Relaxed structures: C2/m Ni3Sn4(100) on I-42d AgAlS2(110)

2 cells of Ni3Sn4(100) on 1 of AgAlS2(110), with [011] along [1-11]; the film is strained by −0.1% and −1.2% in the plane and +0.7% along its normal. The learned potential PET-MAD placed the film on the substrate, for up to three pairs of terminations. DFT then relaxed up to 6 Å on each side of the interface, with the rest of the substrate held and the rest of the film rigid, and the same atoms of each slab alone.

The interface (9 Ag, 9 Al, 12 Ni, 18 S and 16 Sn atoms), relaxed in r2SCAN+rVV10:
64
Lattice="6.5342 0 0 -1.5488 6.348 0 0 0 43.2" pbc="T T F"
S 4.639 3.828 7.052
S 2.456 0.876 7.716
Ag -1.298 5.989 8.033
Al 2.968 2.999 8.095
Ag 5.514 3.275 9.351
S 1.521 4.042 9.434
Al 1.729 6.293 9.573
S 5.388 0.724 9.823
S 2.159 0.625 11.43
Al 0.005 0.001 11.616
Ag 2.505 3.14 11.626
S 4.874 4.096 11.75
S 5.634 0.933 13.447
Ag 3.267 0 13.625
Al -0.774 3.174 13.625
S 1.372 3.828 13.803
S 4.639 3.828 15.465
Ag 0 0 15.643
Al 2.493 3.174 15.643
S 2.367 0.933 15.821
S 1.592 4.107 17.483
Al 3.267 0 17.661
Ag -0.774 3.174 17.661
S 5.414 0.654 17.839
S 2.149 0.678 19.49
Al 0.012 0.004 19.672
Ag 2.491 3.204 19.7
S 4.875 4.114 19.884
S 5.623 0.956 21.487
Ag 3.27 0.023 21.675
Al -0.728 3.19 21.719
S 1.411 3.846 21.921
S 4.657 3.81 23.599
Ag 6.266 0.083 23.78
S 2.22 0.829 23.791
Al 2.471 3.043 23.762
Ni 5.686 3.137 25.406
Ni 3.279 0.099 25.479
Sn 1.472 4.008 26.157
Sn 5.568 0.763 26.265
Sn 4.502 4.168 27.313
Sn 2.021 1.001 27.37
Ni -0.003 2.617 27.799
Ni 2.464 5.747 27.858
Ni 2.398 3.26 28.639
Ni 6.452 0.082 28.651
Sn 4.432 1.688 29.193
Sn 0.369 4.841 29.203
Sn 0.874 1.896 30.348
Sn 3.362 5.071 30.345
Ni 3.217 2.62 31.186
Ni -0.824 5.793 31.186
Sn 3.034 0.196 32.066
Sn 5.527 3.37 32.066
Sn 6.107 0.349 33.235
Sn 2.065 3.523 33.235
Ni 4.061 1.955 33.69
Ni 0.019 5.129 33.69
Ni -0.047 2.618 34.431
Ni 2.446 5.792 34.431
Sn 1.933 1.062 35.211
Sn 4.426 4.236 35.211
Sn 4.905 1.292 36.157
Sn 0.864 4.466 36.157

The slab of I-42d AgAlS2(110) alone (9 Ag, 9 Al and 18 S atoms), relaxed in r2SCAN+rVV10:
36
Lattice="6.5342 0 0 -1.5488 6.348 0 0 0 30.24" pbc="T T F"
S 4.639 3.828 6.527
S 2.456 0.876 7.191
Ag -1.298 5.989 7.508
Al 2.968 2.999 7.57
Ag 5.514 3.275 8.826
S 1.521 4.042 8.909
Al 1.729 6.293 9.048
S 5.388 0.724 9.298
S 2.159 0.625 10.905
Al 0.005 0.001 11.091
Ag 2.505 3.14 11.101
S 4.874 4.096 11.225
S 5.634 0.933 12.922
Ag 3.267 0 13.1
Al -0.774 3.174 13.1
S 1.372 3.828 13.278
S 4.639 3.828 14.94
Ag 0 0 15.118
Al 2.493 3.174 15.118
S 2.367 0.933 15.296
S 1.592 4.107 16.958
Al 3.267 0 17.136
Ag -0.774 3.174 17.136
S 5.414 0.654 17.314
S 2.164 0.625 19.016
Ag 2.511 3.151 19.136
Al 4.983 6.341 19.145
S 4.878 4.101 19.335
S 5.562 0.945 20.943
Al -0.728 3.18 21.188
S 1.408 3.928 21.33
Ag 3.106 0.215 21.437
Al 2.758 2.774 22.679
Ag -1.156 6.196 22.744
S 4.715 3.755 23.058
S 2.356 0.943 23.724

The strained slab of C2/m Ni3Sn4(100) alone (12 Ni and 16 Sn atoms), relaxed in r2SCAN+rVV10:
28
Lattice="6.5342 0 0 -1.5488 6.348 0 0 0 24" pbc="T T F"
Ni -0.633 3.113 6.699
Ni 1.862 6.291 6.698
Sn 5.662 0.738 7.305
Sn 1.616 3.916 7.305
Sn 2.028 1.028 8.388
Sn 4.52 4.2 8.388
Ni 0.004 2.615 9.111
Ni 2.497 5.789 9.111
Ni 6.458 0.113 9.758
Ni 2.417 3.287 9.758
Sn 4.41 1.721 10.311
Sn 0.368 4.896 10.311
Sn 0.908 1.906 11.479
Sn 3.4 5.08 11.479
Ni 3.242 2.639 12.325
Ni -0.799 5.813 12.325
Sn 3.059 0.215 13.204
Sn 5.552 3.389 13.204
Sn 6.132 0.369 14.373
Sn 2.09 3.542 14.373
Ni 4.086 1.974 14.828
Ni 0.044 5.148 14.828
Ni -0.022 2.637 15.569
Ni 2.471 5.811 15.569
Sn 1.959 1.081 16.35
Sn 4.451 4.255 16.35
Sn 4.931 1.311 17.295
Sn 0.889 4.485 17.295

The interface (9 Ag, 9 Al, 12 Ni, 18 S and 16 Sn atoms), relaxed in r2SCAN+rVV10:
64
Lattice="6.5342 0 0 -1.5488 6.348 0 0 0 43.2" pbc="T T F"
S 4.639 3.828 7.071
S 2.456 0.876 7.735
Al 2.968 2.999 8.114
Ag -1.298 5.989 8.052
Ag 5.514 3.275 9.371
S 1.521 4.042 9.453
Al 1.729 6.293 9.592
S 5.388 0.724 9.842
S 2.159 0.625 11.45
Al 0.005 0.001 11.635
Ag 2.505 3.14 11.646
S 4.874 4.096 11.769
S 5.634 0.933 13.466
Ag 3.267 0 13.644
Al -0.774 3.174 13.644
S 1.372 3.828 13.822
S 4.639 3.828 15.484
Ag 0 0 15.662
Al 2.493 3.174 15.662
S 2.367 0.933 15.84
S 1.592 4.107 17.502
Al 3.267 0 17.68
Ag -0.774 3.174 17.68
S 5.414 0.654 17.858
S 2.121 0.722 19.47
Al -1.544 6.34 19.699
Ag 2.421 3.279 19.808
S 4.858 4.093 19.875
Ag 1.777 6.228 21.493
S 5.649 0.893 21.561
Al 5.762 3.143 21.704
S 1.349 3.788 22.059
S 4.558 3.81 23.525
S 2.252 0.807 23.603
Ag 6.229 0.173 24.017
Al 2.33 3.06 24.039
Sn -0.604 2.841 25.529
Sn 2.001 6.121 25.474
Ni 1.658 3.73 26.244
Ni 5.716 0.538 26.509
Sn 1.612 1.253 27.186
Sn 4.037 4.367 27.173
Sn 0.483 4.659 28.323
Sn 4.502 1.484 28.429
Ni 4.995 6.233 28.836
Ni 2.486 3.082 28.852
Ni 2.396 0.575 29.73
Ni 4.898 3.752 29.718
Sn 0.396 2.173 30.186
Sn 2.869 5.322 30.19
Sn 3.396 2.361 31.385
Sn -0.645 5.535 31.385
Ni 5.726 3.099 32.206
Ni 1.685 6.273 32.206
Sn 5.553 0.668 33.057
Sn 1.511 3.842 33.057
Sn 2.139 0.781 34.368
Sn 4.632 3.955 34.368
Ni 0.098 2.385 34.669
Ni 2.591 5.559 34.669
Ni 2.503 3.062 35.365
Ni 4.995 6.236 35.365
Sn 4.579 1.431 36.139
Sn 0.538 4.605 36.139

The strained slab of C2/m Ni3Sn4(100) alone (12 Ni and 16 Sn atoms), relaxed in r2SCAN+rVV10:
28
Lattice="6.5342 0 0 -1.5488 6.348 0 0 0 24" pbc="T T F"
Sn -0.501 2.86 6.678
Sn 1.992 6.034 6.678
Ni 5.728 0.534 7.613
Ni 1.686 3.708 7.613
Sn 1.616 1.197 8.329
Sn 4.109 4.371 8.329
Sn 4.542 1.465 9.546
Sn 0.501 4.639 9.546
Ni 2.537 3.04 10.022
Ni -1.505 6.214 10.022
Ni 2.422 0.564 10.884
Ni 4.915 3.738 10.884
Sn 0.42 2.137 11.354
Sn 2.913 5.311 11.354
Sn 3.429 2.339 12.553
Sn -0.612 5.513 12.553
Ni 5.759 3.077 13.373
Ni 1.718 6.251 13.373
Sn 5.586 0.646 14.224
Sn 1.544 3.82 14.224
Sn 2.172 0.759 15.535
Sn 4.665 3.933 15.535
Ni 0.131 2.363 15.837
Ni 2.624 5.537 15.837
Ni 2.536 3.04 16.532
Ni -1.506 6.214 16.532
Sn 4.612 1.409 17.307
Sn 0.571 4.583 17.307

The interface (9 Ag, 9 Al, 12 Ni, 18 S and 16 Sn atoms), relaxed in r2SCAN+rVV10:
64
Lattice="6.5342 0 0 -1.5488 6.348 0 0 0 43.2" pbc="T T F"
S 4.639 3.828 7.271
S 2.456 0.876 7.935
Al 2.968 2.999 8.315
Ag -1.298 5.989 8.252
Ag 5.514 3.275 9.571
S 1.521 4.042 9.654
Al 1.729 6.293 9.793
S 5.388 0.724 10.043
S 2.159 0.625 11.65
Al 0.005 0.001 11.836
Ag 2.505 3.14 11.846
S 4.874 4.096 11.97
S 5.634 0.933 13.667
Ag 3.267 0 13.845
Al -0.774 3.174 13.845
S 1.372 3.828 14.023
S 4.639 3.828 15.685
Ag 0 0 15.863
Al 2.493 3.174 15.863
S 2.367 0.933 16.041
S 1.592 4.107 17.703
Al 3.267 0 17.881
Ag -0.774 3.174 17.881
S 5.414 0.654 18.059
S 2.111 0.744 19.663
Al -1.542 6.323 19.896
Ag 2.393 3.317 20.052
S 4.856 4.074 20.05
Ag 1.821 6.078 21.56
S 5.636 0.85 21.766
Al 5.756 3.103 21.872
S 1.314 3.751 22.317
S 4.477 3.773 23.615
S 2.266 0.789 23.709
Ag 6.2 0.087 24.233
Al 2.325 3.021 24.317
Sn 2.018 5.989 25.52
Sn -0.579 2.722 25.575
Ni 1.491 1.221 25.939
Ni 3.955 4.331 25.956
Ni 1.554 3.719 26.547
Ni 5.569 0.524 26.815
Sn -0.472 5.302 27.18
Sn 3.535 2.127 27.273
Sn 0.592 1.909 28.44
Sn 3.058 5.061 28.454
Ni 4.765 1.182 29.243
Ni 0.718 4.35 29.203
Sn 2.433 0.43 30.106
Sn 4.934 3.62 30.107
Sn 5.936 0.254 31.268
Sn 1.894 3.428 31.268
Ni 3.913 1.845 31.788
Ni -0.129 5.019 31.788
Ni 1.52 1.158 32.57
Ni 4.013 4.332 32.57
Sn -0.507 2.75 33.119
Sn 1.986 5.924 33.119
Sn 3.078 2.502 34.328
Sn -0.964 5.676 34.328
Ni 0.69 1.81 35.015
Ni 3.183 4.984 35.015
Sn 5.039 0.962 35.954
Sn 0.997 4.136 35.954

The strained slab of C2/m Ni3Sn4(100) alone (12 Ni and 16 Sn atoms), relaxed in r2SCAN+rVV10:
28
Lattice="6.5342 0 0 -1.5488 6.348 0 0 0 24" pbc="T T F"
Sn -0.435 2.701 6.757
Sn 2.058 5.875 6.757
Ni 4.019 4.335 7.45
Ni 1.526 1.161 7.45
Ni 5.657 0.483 8.151
Ni 1.615 3.657 8.151
Sn 3.645 2.063 8.462
Sn -0.396 5.237 8.462
Sn 0.576 1.907 9.785
Sn 3.069 5.081 9.785
Ni 4.776 1.175 10.598
Ni 0.735 4.349 10.598
Sn 2.448 0.438 11.453
Sn 4.94 3.612 11.453
Sn 5.958 0.245 12.622
Sn 1.917 3.419 12.622
Ni 3.935 1.837 13.142
Ni -0.107 5.011 13.142
Ni 1.542 1.149 13.924
Ni 4.035 4.323 13.924
Sn -0.485 2.741 14.473
Sn 2.008 5.915 14.473
Sn 3.1 2.493 15.682
Sn -0.941 5.667 15.682
Ni 0.713 1.801 16.369
Ni 3.205 4.975 16.369
Sn 5.061 0.953 17.308
Sn 1.02 4.127 17.308
